Relaxed crystal structures

Be2SnSiP4 (I-4), relaxed in r2SCAN:
{"group": "I-4", "cell": {"a": 5.265, "c": 10.537}, "sites": [["Be", "2a", 0, 0, 0], ["Be", "2c", 0, 0.5, 0.25], ["Sn", "2b", 0, 0, 0.5], ["Si", "2d", 0, 0.5, 0.75], ["P", "8g", 0.2192, 0.228, 0.1328]]}

Zn2PI (I-42d), relaxed in r2SCAN:
{"group": "I-42d", "cell": {"a": 5.949, "c": 11.623}, "sites": [["Zn", "8d", 0.16, 0.25, 0.125], ["P", "4a", 0, 0, 0], ["I", "4b", 0, 0, 0.5]]}

Zn2PI (Pna21), relaxed in r2SCAN:
{"group": "Pna2_1", "cell": {"a": 7.201, "b": 8.374, "c": 6.863}, "sites": [["Zn", "4a", 0.0443, 0.0794, 0.339], ["Zn", "4a", 0.3879, 0.1722, 0.9336], ["P", "4a", 0.0851, 0.1243, 0.0133], ["I", "4a", 0.4125, 0.1241, 0.5151]]}

CdIn4P4S (R3m), relaxed in r2SCAN:
{"group": "R3m", "cell": {"a": 4.17, "c": 51.175}, "sites": [["Cd", "3a", 0, 0, 0], ["In", "3a", 0, 0, 0.1987], ["In", "3a", 0, 0, 0.3988], ["In", "3a", 0, 0, 0.5984], ["In", "3a", 0, 0, 0.7987], ["P", "3a", 0, 0, 0.0491], ["P", "3a", 0, 0, 0.2491], ["P", "3a", 0, 0, 0.4491], ["P", "3a", 0, 0, 0.8491], ["S", "3a", 0, 0, 0.6474]]}
